Relaxed structures from a DFT study of Mo((CH3)3CN)2(N(CH3)2)(NH2) adsorbed on Mo/N-terminated β-Mo2N(001)

They can include metastable forms and reference structures, such as a clean host or a free molecule. Learned potentials proposed many of the starting structures, and made any amorphous part.

A slab (C10H26Mo109N58), relaxed in rev-vdW-DF2 with the first 108 atoms held:
203
Lattice="12.7318 0 0 0 12.7318 0 0 0 30" pbc="T T F"
Mo 2.132 0 6
Mo 6.376 0 6
Mo 10.62 0 6
Mo 2.132 4.244 6
Mo 6.376 4.244 6
Mo 10.62 4.244 6
Mo 2.132 8.488 6
Mo 6.376 8.488 6
Mo 10.62 8.488 6
N 0.01 0 6.094
N 4.254 0 6.094
N 8.498 0 6.094
N 0.01 4.244 6.094
N 4.254 4.244 6.094
N 8.498 4.244 6.094
N 0.01 8.488 6.094
N 4.254 8.488 6.094
N 8.498 8.488 6.094
Mo 0.01 2.122 6.189
Mo 4.254 2.122 6.189
Mo 8.498 2.122 6.189
Mo 0.01 6.366 6.189
Mo 4.254 6.366 6.189
Mo 8.498 6.366 6.189
Mo 0.01 10.61 6.189
Mo 4.254 10.61 6.189
Mo 8.498 10.61 6.189
Mo 2.132 2.122 7.997
Mo 6.376 2.122 7.997
Mo 10.62 2.122 7.997
Mo 2.132 6.366 7.997
Mo 6.376 6.366 7.997
Mo 10.62 6.366 7.997
Mo 2.132 10.61 7.997
Mo 6.376 10.61 7.997
Mo 10.62 10.61 7.997
N 2.132 0 8.091
N 6.376 0 8.091
N 10.62 0 8.091
N 2.132 4.244 8.091
N 6.376 4.244 8.091
N 10.62 4.244 8.091
N 2.132 8.488 8.091
N 6.376 8.488 8.091
N 10.62 8.488 8.091
Mo 0.01 0 8.185
Mo 4.254 0 8.185
Mo 8.498 0 8.185
Mo 0.01 4.244 8.185
Mo 4.254 4.244 8.185
Mo 8.498 4.244 8.185
Mo 0.01 8.488 8.185
Mo 4.254 8.488 8.185
Mo 8.498 8.488 8.185
Mo 0.01 2.122 9.993
Mo 4.254 2.122 9.993
Mo 8.498 2.122 9.993
Mo 0.01 6.366 9.993
Mo 4.254 6.366 9.993
Mo 8.498 6.366 9.993
Mo 0.01 10.61 9.993
Mo 4.254 10.61 9.993
Mo 8.498 10.61 9.993
N 2.132 2.122 10.088
N 6.376 2.122 10.088
N 10.62 2.122 10.088
N 2.132 6.366 10.088
N 6.376 6.366 10.088
N 10.62 6.366 10.088
N 2.132 10.61 10.088
N 6.376 10.61 10.088
N 10.62 10.61 10.088
Mo 2.132 0 10.182
Mo 6.376 0 10.182
Mo 10.62 0 10.182
Mo 2.132 4.244 10.182
Mo 6.376 4.244 10.182
Mo 10.62 4.244 10.182
Mo 2.132 8.488 10.182
Mo 6.376 8.488 10.182
Mo 10.62 8.488 10.182
Mo 0.01 0 11.99
Mo 4.254 0 11.99
Mo 8.498 0 11.99
Mo 0.01 4.244 11.99
Mo 4.254 4.244 11.99
Mo 8.498 4.244 11.99
Mo 0.01 8.488 11.99
Mo 4.254 8.488 11.99
Mo 8.498 8.488 11.99
N 0.01 2.122 12.084
N 4.254 2.122 12.084
N 8.498 2.122 12.084
N 0.01 6.366 12.084
N 4.254 6.366 12.084
N 8.498 6.366 12.084
N 0.01 10.61 12.084
N 4.254 10.61 12.084
N 8.498 10.61 12.084
Mo 2.132 2.122 12.178
Mo 6.376 2.122 12.178
Mo 10.62 2.122 12.178
Mo 2.132 6.366 12.178
Mo 6.376 6.366 12.178
Mo 10.62 6.366 12.178
Mo 2.132 10.61 12.178
Mo 6.376 10.61 12.178
Mo 10.62 10.61 12.178
N 8.498 4.247 14.024
N 8.498 8.491 14.044
N 8.498 12.73 14.018
N 0.004 0.008 14.052
N 4.26 0.008 14.052
N 0.004 4.238 14.052
N 4.26 4.239 14.052
Mo 6.406 4.259 14.107
Mo 10.589 4.259 14.109
N 0.01 8.49 14.055
Mo 2.132 8.488 14.143
N 4.254 8.49 14.055
Mo 6.374 8.485 14.141
Mo 10.622 8.485 14.141
Mo 6.407 12.729 14.123
Mo 10.589 12.728 14.123
Mo 2.132 0.01 14.167
Mo 8.498 2.123 14.249
Mo 2.132 4.23 14.159
Mo 0.05 2.121 14.254
Mo 4.214 2.121 14.254
Mo 4.278 6.365 14.257
Mo 8.498 6.38 14.255
Mo 12.718 6.365 14.257
Mo 4.277 10.614 14.26
Mo 8.498 10.606 14.256
Mo 12.719 10.614 14.26
Mo 2.132 2.121 15.955
Mo 0.056 4.259 16.045
Mo 4.207 4.259 16.045
Mo 2.132 6.375 15.959
Mo 6.354 6.373 15.963
Mo 10.642 6.373 15.964
Mo 8.498 8.493 16.033
Mo 2.132 10.595 15.964
Mo 6.355 10.595 15.959
Mo 10.641 10.595 15.958
Mo 8.497 0.075 16.122
Mo 8.5 4.183 16.131
Mo 0.005 8.492 16.05
Mo 4.259 8.491 16.051
Mo 0.038 12.715 16.059
Mo 4.226 12.715 16.059
Mo 6.402 2.121 16.174
Mo 10.594 2.12 16.175
N 6.336 4.297 16.212
N 10.661 4.297 16.214
N 6.348 12.667 16.235
N 10.647 12.667 16.234
N 2.132 8.484 16.296
N 6.378 8.486 16.316
N 10.618 8.486 16.316
N 2.132 12.727 16.34
N 2.132 4.245 16.354
Mo 8.497 2.185 18.042
N 6.537 2.091 18.213
N 10.458 2.087 18.214
N 8.495 0.04 18.257
H 0.144 0.587 18.251
H 4.12 0.596 18.251
N 8.501 4.374 18.292
H 0.258 3.021 18.48
H 4.003 3.027 18.469
H 6.407 4.574 18.519
H 10.597 4.565 18.519
H 7.33 6.112 18.649
H 9.682 6.106 18.651
H 7.665 12.334 18.661
H 9.324 12.332 18.663
H 5.543 12.368 18.829
H 11.446 12.359 18.815
C 7.329 5.025 18.89
C 9.677 5.019 18.891
C 12.127 0.45 19.069
C 4.863 0.462 19.074
C 5.597 1.799 19.303
C 11.395 1.786 19.303
C 4.522 2.895 19.439
C 12.472 2.879 19.449
H 4.949 3.856 19.749
H 12.046 3.838 19.77
H 4.271 0.177 19.959
H 12.714 0.157 19.955
H 7.354 4.942 19.995
H 9.652 4.934 19.996
H 0.498 2.577 20.19
H 3.764 2.6 20.183
H 7.107 0.875 20.597
H 9.882 0.857 20.59
C 6.39 1.71 20.622
C 10.599 1.692 20.621
H 6.949 2.645 20.789
H 10.04 2.626 20.79
H 11.268 1.536 21.481
H 5.719 1.557 21.481

A slab (C10H26Mo109N58), relaxed in rev-vdW-DF2 with the first 108 atoms held:
203
Lattice="12.7318 0 0 0 12.7318 0 0 0 30" pbc="T T F"
Mo 2.132 0 6
Mo 6.376 0 6
Mo 10.62 0 6
Mo 2.132 4.244 6
Mo 6.376 4.244 6
Mo 10.62 4.244 6
Mo 2.132 8.488 6
Mo 6.376 8.488 6
Mo 10.62 8.488 6
N 0.01 0 6.094
N 4.254 0 6.094
N 8.498 0 6.094
N 0.01 4.244 6.094
N 4.254 4.244 6.094
N 8.498 4.244 6.094
N 0.01 8.488 6.094
N 4.254 8.488 6.094
N 8.498 8.488 6.094
Mo 0.01 2.122 6.189
Mo 4.254 2.122 6.189
Mo 8.498 2.122 6.189
Mo 0.01 6.366 6.189
Mo 4.254 6.366 6.189
Mo 8.498 6.366 6.189
Mo 0.01 10.61 6.189
Mo 4.254 10.61 6.189
Mo 8.498 10.61 6.189
Mo 2.132 2.122 7.997
Mo 6.376 2.122 7.997
Mo 10.62 2.122 7.997
Mo 2.132 6.366 7.997
Mo 6.376 6.366 7.997
Mo 10.62 6.366 7.997
Mo 2.132 10.61 7.997
Mo 6.376 10.61 7.997
Mo 10.62 10.61 7.997
N 2.132 0 8.091
N 6.376 0 8.091
N 10.62 0 8.091
N 2.132 4.244 8.091
N 6.376 4.244 8.091
N 10.62 4.244 8.091
N 2.132 8.488 8.091
N 6.376 8.488 8.091
N 10.62 8.488 8.091
Mo 0.01 0 8.185
Mo 4.254 0 8.185
Mo 8.498 0 8.185
Mo 0.01 4.244 8.185
Mo 4.254 4.244 8.185
Mo 8.498 4.244 8.185
Mo 0.01 8.488 8.185
Mo 4.254 8.488 8.185
Mo 8.498 8.488 8.185
Mo 0.01 2.122 9.993
Mo 4.254 2.122 9.993
Mo 8.498 2.122 9.993
Mo 0.01 6.366 9.993
Mo 4.254 6.366 9.993
Mo 8.498 6.366 9.993
Mo 0.01 10.61 9.993
Mo 4.254 10.61 9.993
Mo 8.498 10.61 9.993
N 2.132 2.122 10.088
N 6.376 2.122 10.088
N 10.62 2.122 10.088
N 2.132 6.366 10.088
N 6.376 6.366 10.088
N 10.62 6.366 10.088
N 2.132 10.61 10.088
N 6.376 10.61 10.088
N 10.62 10.61 10.088
Mo 2.132 0 10.182
Mo 6.376 0 10.182
Mo 10.62 0 10.182
Mo 2.132 4.244 10.182
Mo 6.376 4.244 10.182
Mo 10.62 4.244 10.182
Mo 2.132 8.488 10.182
Mo 6.376 8.488 10.182
Mo 10.62 8.488 10.182
Mo 0.01 0 11.99
Mo 4.254 0 11.99
Mo 8.498 0 11.99
Mo 0.01 4.244 11.99
Mo 4.254 4.244 11.99
Mo 8.498 4.244 11.99
Mo 0.01 8.488 11.99
Mo 4.254 8.488 11.99
Mo 8.498 8.488 11.99
N 0.01 2.122 12.084
N 4.254 2.122 12.084
N 8.498 2.122 12.084
N 0.01 6.366 12.084
N 4.254 6.366 12.084
N 8.498 6.366 12.084
N 0.01 10.61 12.084
N 4.254 10.61 12.084
N 8.498 10.61 12.084
Mo 2.132 2.122 12.178
Mo 6.376 2.122 12.178
Mo 10.62 2.122 12.178
Mo 2.132 6.366 12.178
Mo 6.376 6.366 12.178
Mo 10.62 6.366 12.178
Mo 2.132 10.61 12.178
Mo 6.376 10.61 12.178
Mo 10.62 10.61 12.178
N 0.008 0.006 14.043
N 4.254 0.003 14.048
N 8.498 -0.001 14.047
N 0.008 4.238 14.043
N 4.254 4.241 14.048
N 8.498 4.245 14.047
N 8.496 8.488 14.042
Mo 6.399 4.256 14.131
Mo 10.599 4.262 14.078
N 0.009 8.488 14.059
Mo 2.131 8.488 14.138
N 4.257 8.488 14.058
Mo 10.625 8.488 14.148
Mo 6.399 12.719 14.132
Mo 10.599 12.714 14.078
Mo 2.124 0.01 14.151
Mo 0.069 2.122 14.244
Mo 4.204 2.122 14.246
Mo 2.124 4.234 14.151
Mo 6.369 8.488 14.16
Mo 8.496 2.122 14.258
Mo 4.27 6.367 14.255
Mo 8.499 6.366 14.259
Mo 12.721 6.365 14.257
Mo 4.269 10.609 14.255
Mo 8.499 10.61 14.259
Mo 12.721 10.611 14.257
Mo 2.148 2.122 15.967
Mo 0.065 4.263 16.041
Mo 4.195 4.273 16.039
Mo 2.136 6.382 15.961
Mo 6.375 6.362 15.976
Mo 10.635 6.362 15.957
Mo 8.506 8.488 16.02
Mo 2.136 10.594 15.961
Mo 6.375 10.614 15.976
Mo 10.635 10.614 15.957
Mo 0.065 12.713 16.041
Mo 4.196 12.703 16.039
Mo 6.404 2.122 16.066
Mo 10.604 2.122 16.058
Mo 4.246 8.488 16.054
Mo 12.722 8.488 16.055
Mo 8.478 0.081 16.203
Mo 8.478 4.163 16.203
N 6.314 4.271 16.237
N 10.659 4.282 16.173
N 6.314 12.704 16.238
N 10.659 12.694 16.173
N 2.121 8.488 16.295
N 6.376 8.488 16.316
N 10.611 8.488 16.322
N 2.132 4.247 16.352
N 2.133 12.729 16.352
Mo 8.578 2.122 18.047
N 8.468 0.162 18.226
N 6.443 2.122 18.215
N 8.467 4.081 18.225
H 6.953 6.445 18.201
H 6.953 10.531 18.202
N 10.748 2.123 18.254
H 10.939 0.027 18.491
H 10.937 4.218 18.49
H 9.415 6.584 18.489
H 9.415 10.389 18.484
H 12.493 0.942 18.557
H 5.984 1.292 18.599
H 5.985 2.951 18.6
H 12.492 3.305 18.556
C 11.412 0.947 18.836
C 11.411 3.298 18.835
H 5.995 5.056 18.842
H 5.997 11.919 18.847
C 6.824 5.742 19.059
C 6.826 11.232 19.061
C 8.156 5.01 19.315
C 8.159 11.964 19.315
C 9.253 6.082 19.461
C 9.256 10.891 19.458
H 10.205 5.652 19.799
H 10.209 11.32 19.793
H 11.37 0.983 19.943
H 11.37 3.263 19.942
H 6.543 6.37 19.92
H 6.547 10.604 19.922
H 8.947 6.85 20.191
H 8.952 10.123 20.188
C 8.052 0.02 20.636
H 7.218 0.738 20.601
H 7.213 3.501 20.597
C 8.046 4.22 20.635
H 8.985 0.577 20.82
H 8.979 3.664 20.821
H 7.876 4.894 21.489
H 7.885 12.077 21.49

A slab (C10H26Mo109N58), relaxed in rev-vdW-DF2 with the first 108 atoms held:
203
Lattice="12.7318 0 0 0 12.7318 0 0 0 30" pbc="T T F"
Mo 2.132 0 6
Mo 6.376 0 6
Mo 10.62 0 6
Mo 2.132 4.244 6
Mo 6.376 4.244 6
Mo 10.62 4.244 6
Mo 2.132 8.488 6
Mo 6.376 8.488 6
Mo 10.62 8.488 6
N 0.01 0 6.094
N 4.254 0 6.094
N 8.498 0 6.094
N 0.01 4.244 6.094
N 4.254 4.244 6.094
N 8.498 4.244 6.094
N 0.01 8.488 6.094
N 4.254 8.488 6.094
N 8.498 8.488 6.094
Mo 0.01 2.122 6.189
Mo 4.254 2.122 6.189
Mo 8.498 2.122 6.189
Mo 0.01 6.366 6.189
Mo 4.254 6.366 6.189
Mo 8.498 6.366 6.189
Mo 0.01 10.61 6.189
Mo 4.254 10.61 6.189
Mo 8.498 10.61 6.189
Mo 2.132 2.122 7.997
Mo 6.376 2.122 7.997
Mo 10.62 2.122 7.997
Mo 2.132 6.366 7.997
Mo 6.376 6.366 7.997
Mo 10.62 6.366 7.997
Mo 2.132 10.61 7.997
Mo 6.376 10.61 7.997
Mo 10.62 10.61 7.997
N 2.132 0 8.091
N 6.376 0 8.091
N 10.62 0 8.091
N 2.132 4.244 8.091
N 6.376 4.244 8.091
N 10.62 4.244 8.091
N 2.132 8.488 8.091
N 6.376 8.488 8.091
N 10.62 8.488 8.091
Mo 0.01 0 8.185
Mo 4.254 0 8.185
Mo 8.498 0 8.185
Mo 0.01 4.244 8.185
Mo 4.254 4.244 8.185
Mo 8.498 4.244 8.185
Mo 0.01 8.488 8.185
Mo 4.254 8.488 8.185
Mo 8.498 8.488 8.185
Mo 0.01 2.122 9.993
Mo 4.254 2.122 9.993
Mo 8.498 2.122 9.993
Mo 0.01 6.366 9.993
Mo 4.254 6.366 9.993
Mo 8.498 6.366 9.993
Mo 0.01 10.61 9.993
Mo 4.254 10.61 9.993
Mo 8.498 10.61 9.993
N 2.132 2.122 10.088
N 6.376 2.122 10.088
N 10.62 2.122 10.088
N 2.132 6.366 10.088
N 6.376 6.366 10.088
N 10.62 6.366 10.088
N 2.132 10.61 10.088
N 6.376 10.61 10.088
N 10.62 10.61 10.088
Mo 2.132 0 10.182
Mo 6.376 0 10.182
Mo 10.62 0 10.182
Mo 2.132 4.244 10.182
Mo 6.376 4.244 10.182
Mo 10.62 4.244 10.182
Mo 2.132 8.488 10.182
Mo 6.376 8.488 10.182
Mo 10.62 8.488 10.182
Mo 0.01 0 11.99
Mo 4.254 0 11.99
Mo 8.498 0 11.99
Mo 0.01 4.244 11.99
Mo 4.254 4.244 11.99
Mo 8.498 4.244 11.99
Mo 0.01 8.488 11.99
Mo 4.254 8.488 11.99
Mo 8.498 8.488 11.99
N 0.01 2.122 12.084
N 4.254 2.122 12.084
N 8.498 2.122 12.084
N 0.01 6.366 12.084
N 4.254 6.366 12.084
N 8.498 6.366 12.084
N 0.01 10.61 12.084
N 4.254 10.61 12.084
N 8.498 10.61 12.084
Mo 2.132 2.122 12.178
Mo 6.376 2.122 12.178
Mo 10.62 2.122 12.178
Mo 2.132 6.366 12.178
Mo 6.376 6.366 12.178
Mo 10.62 6.366 12.178
Mo 2.132 10.61 12.178
Mo 6.376 10.61 12.178
Mo 10.62 10.61 12.178
Mo 2.127 8.488 13.898
N 0.007 0 14.05
N 4.253 4.249 14.041
N 0.012 4.254 14.04
N 8.478 8.485 14.043
Mo 2.131 0.034 14.13
Mo 2.133 4.204 14.057
N 8.5 4.245 14.068
N 0.031 8.488 14.09
N 4.229 8.479 14.072
Mo 10.622 8.488 14.055
N 4.253 12.724 14.051
N 8.497 12.727 14.063
Mo 6.367 4.267 14.16
Mo 10.635 4.268 14.163
Mo 6.344 8.482 14.183
Mo 6.376 12.712 14.156
Mo 10.621 12.713 14.159
Mo 0.031 2.125 14.255
Mo 4.233 2.12 14.253
Mo 8.498 2.121 14.251
Mo 4.292 6.38 14.267
Mo 8.498 6.36 14.252
Mo 12.718 6.391 14.267
Mo 4.277 10.589 14.262
Mo 8.5 10.615 14.254
Mo 12.727 10.581 14.26
Mo 2.11 10.633 15.922
Mo 0.018 0.026 16.035
Mo 4.26 0.036 16.037
Mo 2.126 2.12 15.969
Mo 6.392 2.118 15.959
Mo 10.602 2.117 15.96
Mo 4.291 4.218 16.037
Mo 12.723 4.234 16.038
Mo 6.41 6.344 15.978
Mo 10.585 6.374 15.953
N 2.217 8.525 15.988
Mo 8.499 8.497 16.028
Mo 6.384 10.635 15.978
Mo 10.606 10.613 15.958
Mo 8.512 0.034 16.058
Mo 8.514 4.214 16.063
Mo 2.111 6.32 16.101
N 2.145 4.19 16.18
Mo 4.411 8.46 16.242
N 10.614 8.49 16.176
N 2.14 0.032 16.287
N 6.381 0.007 16.323
N 10.635 0.006 16.325
N 6.396 4.24 16.334
N 10.623 4.244 16.332
Mo 0.011 8.448 16.294
N 6.482 8.489 16.354
Mo 1.977 8.2 18.003
N 2.061 10.388 18.08
N 4.065 8.472 18.156
N 2.046 6.055 18.27
N 0.016 8.407 18.266
H 12.685 5.814 18.376
H 10.486 10.008 18.387
H 0.906 4.268 18.473
H 4.141 5.906 18.458
H 6.26 10.13 18.521
H 2.905 10.783 18.502
H 1.249 10.861 18.486
H 3.255 4.33 18.555
H 10.216 7.491 18.56
H 6.573 7.637 18.736
C 0.864 5.345 18.77
C 3.238 5.41 18.832
H 11.906 10.83 19.117
H 4.774 10.936 19.104
C 11.175 10.019 19.257
C 5.49 10.128 19.317
C 4.809 8.746 19.393
C 11.866 8.651 19.41
C 10.781 7.561 19.506
C 5.916 7.695 19.617
H 11.215 6.577 19.729
H 5.496 6.699 19.811
H 0.816 5.352 19.878
H 3.239 5.444 19.941
H 10.562 10.252 20.142
H 10.064 7.805 20.306
H 6.004 10.365 20.264
H 6.534 7.975 20.486
H 3.105 9.54 20.521
H 3.3 7.76 20.629
C 3.84 8.723 20.589
C 12.704 8.65 20.701
H 0.705 9.472 20.69
H 0.513 7.696 20.807
H 4.377 8.835 21.543
H 12.067 8.777 21.59
